Relaxed crystal structures

HfTaV4 (P4/mmm), relaxed in r2SCAN:
{"group": "P4/mmm", "cell": {"a": 3.177, "c": 9.644}, "sites": [["Hf", "1a", 0, 0, 0], ["Ta", "1d", 0.5, 0.5, 0.5], ["V", "2h", 0.5, 0.5, 0.1861], ["V", "2g", 0, 0, 0.3371]]}

TaV2 (I4/mmm), relaxed in r2SCAN:
{"group": "I4/mmm", "cell": {"a": 3.141, "c": 9.348}, "sites": [["Ta", "2a", 0, 0, 0], ["V", "4e", 0, 0, 0.3283]]}

Ta2V3Ru (R-3m), relaxed in r2SCAN:
{"group": "R-3m", "cell": {"a": 5.044, "c": 12.243}, "sites": [["Ta", "6c", 0, 0, 0.3743], ["V", "9d", 0.5, 0, 0.5], ["Ru", "3a", 0, 0, 0]]}

Ta3V7Si6 (P-62m), relaxed in r2SCAN:
{"group": "P-62m", "cell": {"a": 7.261, "c": 4.871}, "sites": [["Ta", "3f", 0.2344, 0, 0], ["V", "3g", 0.7456, 0, 0.5], ["V", "4h", "1/3", "2/3", 0.2513], ["Si", "3f", 0.5929, 0, 0], ["Si", "3g", 0.3948, 0, 0.5]]}

Ta3V7Si6 (Cm), relaxed in r2SCAN:
{"group": "Cm", "cell": {"a": 13.533, "b": 4.809, "c": 9.565, "beta": 134.98}, "sites": [["Ta", "2a", 0.074, 0, 0.851], ["Ta", "2a", 0.9172, 0, 0.1438], ["Ta", "2a", 0.7743, 0, 0.6992], ["V", "2a", 0.2212, 0, 0.2999], ["V", "2a", 0.4185, 0, 0.6993], ["V", "2a", 0.5726, 0, 0.2963], ["V", "2a", 0.7182, 0, 0.1464], ["V", "2a", 0.2774, 0, 0.8545], ["V", "4b", -0.0031, 0.2486, 0.4988], ["Si", "4b", 0.0012, 0.2564, 0.0049], ["Si", "2a", 0.1631, 0, 0.5025], ["Si", "2a", 0.8289, 0, 0.4881], ["Si", "2a", 0.3374, 0, 0.1785], ["Si", "2a", 0.6526, 0, 0.8204]]}

Ta3V7Si6 (P-62m), relaxed in PBEsol:
{"group": "P-62m", "cell": {"a": 7.219, "c": 4.843}, "sites": [["Ta", "3f", 0.2291, 0, 0], ["V", "3g", 0.7359, 0, 0.5], ["V", "4h", "1/3", "2/3", 0.2542], ["Si", "3f", 0.591, 0, 0], ["Si", "3g", 0.3894, 0, 0.5]]}

Ta3V7Si6 (Cm), relaxed in PBEsol:
{"group": "Cm", "cell": {"a": 13.476, "b": 4.789, "c": 9.523, "beta": 134.97}, "sites": [["Ta", "2a", 0.074, 0, 0.851], ["Ta", "2a", 0.9172, 0, 0.1447], ["Ta", "2a", 0.7743, 0, 0.6996], ["V", "2a", 0.2219, 0, 0.301], ["V", "2a", 0.419, 0, 0.6996], ["V", "2a", 0.5723, 0, 0.297], ["V", "2a", 0.7186, 0, 0.1471], ["V", "2a", 0.2771, 0, 0.8543], ["V", "4b", -0.0029, 0.2485, 0.4993], ["Si", "4b", 0.0016, 0.2563, 0.0059], ["Si", "2a", 0.1637, 0, 0.5032], ["Si", "2a", 0.8285, 0, 0.4879], ["Si", "2a", 0.3374, 0, 0.1788], ["Si", "2a", 0.6526, 0, 0.8211]]}
